Relaxed crystal structures

TlInSnS4 (P2/m), relaxed in r2SCAN+rVV10:
{"group": "P2/m", "cell": {"a": 6.47, "b": 3.745, "c": 7.962, "beta": 106}, "sites": [["Sn", "1a", 0, 0, 0], ["In", "1e", 0.5, 0.5, 0], ["Tl", "1f", 0, 0.5, 0.5], ["S", "2m", 0.7372, 0, 0.1885], ["S", "2n", 0.2265, 0.5, 0.1904]]}

Tl2Ca2SnS4 (P-3m1), relaxed in r2SCAN+rVV10:
{"group": "P-3m1", "cell": {"a": 4.055, "c": 16.341}, "sites": [["Sn", "1a", 0, 0, 0], ["S", "2d", "1/3", "2/3", 0.1071], ["Ca", "2d", "2/3", "1/3", 0.2059], ["S", "2c", 0, 0, 0.3037], ["Tl", "2d", "1/3", "2/3", 0.4099]]}

Tl2Sr2SnS4 (P-3m1), relaxed in r2SCAN+rVV10:
{"group": "P-3m1", "cell": {"a": 4.206, "c": 16.287}, "sites": [["Sn", "1a", 0, 0, 0], ["S", "2d", "1/3", "2/3", 0.1036], ["Sr", "2d", "2/3", "1/3", 0.2101], ["S", "2c", 0, 0, 0.3159], ["Tl", "2d", "1/3", "2/3", 0.4178]]}

TlScSnS3 (P3m1), relaxed in r2SCAN:
{"group": "P3m1", "cell": {"a": 3.842, "c": 11.47}, "sites": [["Sc", "1a", 0, 0, 0], ["S", "1b", "1/3", "2/3", 0.1159], ["Sn", "1c", "2/3", "1/3", 0.3362], ["S", "1a", 0, 0, 0.4667], ["Tl", "1b", "1/3", "2/3", 0.6856], ["S", "1c", "2/3", "1/3", 0.8728]]}

TlYSnS3 (P3m1), relaxed in r2SCAN:
{"group": "P3m1", "cell": {"a": 4.026, "c": 11.218}, "sites": [["Y", "1a", 0, 0, 0], ["S", "1b", "1/3", "2/3", 0.1308], ["Sn", "1c", "2/3", "1/3", 0.3371], ["S", "1a", 0, 0, 0.4655], ["Tl", "1b", "1/3", "2/3", 0.6695], ["S", "1c", "2/3", "1/3", 0.8659]]}

TlYSn2S4 (R3m), relaxed in r2SCAN:
{"group": "R3m", "cell": {"a": 4.036, "c": 44.443}, "sites": [["Y", "3a", 0, 0, 0], ["S", "3a", 0, 0, 0.3662], ["Sn", "3a", 0, 0, 0.7519], ["S", "3a", 0, 0, 0.1176], ["Sn", "3a", 0, 0, 0.5002], ["S", "3a", 0, 0, 0.8653], ["Tl", "3a", 0, 0, 0.2501], ["S", "3a", 0, 0, 0.6329]]}

Tl2Lu2SnS5 (R3m), relaxed in r2SCAN+rVV10:
{"group": "R3m", "cell": {"a": 3.916, "c": 55.996}, "sites": [["Lu", "3a", 0, 0, 0], ["S", "3a", 0, 0, 0.6926], ["Sn", "3a", 0, 0, 0.4004], ["S", "3a", 0, 0, 0.0938], ["Tl", "3a", 0, 0, 0.8009], ["S", "3a", 0, 0, 0.5075], ["Lu", "3a", 0, 0, 0.2004], ["S", "3a", 0, 0, 0.8928], ["Tl", "3a", 0, 0, 0.6005], ["S", "3a", 0, 0, 0.3071]]}

K2TlSn3As3 (P3m1), relaxed in r2SCAN:
{"group": "P3m1", "cell": {"a": 4.146, "c": 18.863}, "sites": [["Tl", "1a", 0, 0, 0], ["As", "1b", "1/3", "2/3", 0.1118], ["Sn", "1c", "2/3", "1/3", 0.1825], ["K", "1a", 0, 0, 0.3363], ["As", "1b", "1/3", "2/3", 0.456], ["Sn", "1c", "2/3", "1/3", 0.5259], ["K", "1a", 0, 0, 0.6778], ["As", "1b", "1/3", "2/3", 0.7985], ["Sn", "1c", "2/3", "1/3", 0.8677]]}

Tl2Y2SnS5 (R3m), relaxed in r2SCAN+rVV10:
{"group": "R3m", "cell": {"a": 4.003, "c": 111.018}, "sites": [["Y", "3a", 0, 0, 0], ["S", "3a", 0, 0, 0.3468], ["Sn", "3a", 0, 0, 0.7003], ["S", "3a", 0, 0, 0.0469], ["Sn", "3a", 0, 0, 0.3992], ["S", "3a", 0, 0, 0.7455], ["Tl", "3a", 0, 0, 0.0987], ["S", "3a", 0, 0, 0.4521], ["Y", "3a", 0, 0, 0.7989], ["S", "3a", 0, 0, 0.1456], ["Tl", "3a", 0, 0, 0.4991], ["S", "3a", 0, 0, 0.8525], ["Y", "3a", 0, 0, 0.1993], ["S", "3a", 0, 0, 0.546], ["Tl", "3a", 0, 0, 0.8995], ["S", "3a", 0, 0, 0.2529], ["Y", "3a", 0, 0, 0.5996], ["S", "3a", 0, 0, 0.9464], ["Tl", "3a", 0, 0, 0.2999], ["S", "3a", 0, 0, 0.6533]]}

TlLuSn2S4 (R3m), no spin, relaxed in r2SCAN+rVV10:
{"group": "R3m", "cell": {"a": 3.956, "c": 44.324}, "sites": [["Lu", "3a", 0, 0, 0], ["S", "3a", 0, 0, 0.3655], ["Sn", "3a", 0, 0, 0.7512], ["S", "3a", 0, 0, 0.1178], ["Sn", "3a", 0, 0, 0.5001], ["S", "3a", 0, 0, 0.8662], ["Tl", "3a", 0, 0, 0.2507], ["S", "3a", 0, 0, 0.6338]]}

TlYSn2S4 (R-3m), relaxed in r2SCAN:
{"group": "R-3m", "cell": {"a": 4.037, "c": 44.43}, "sites": [["Y", "3a", 0, 0, 0], ["S", "6c", 0, 0, 0.3667], ["Sn", "6c", 0, 0, 0.7507], ["S", "6c", 0, 0, 0.1167], ["Tl", "3b", 0, 0, 0.5]]}
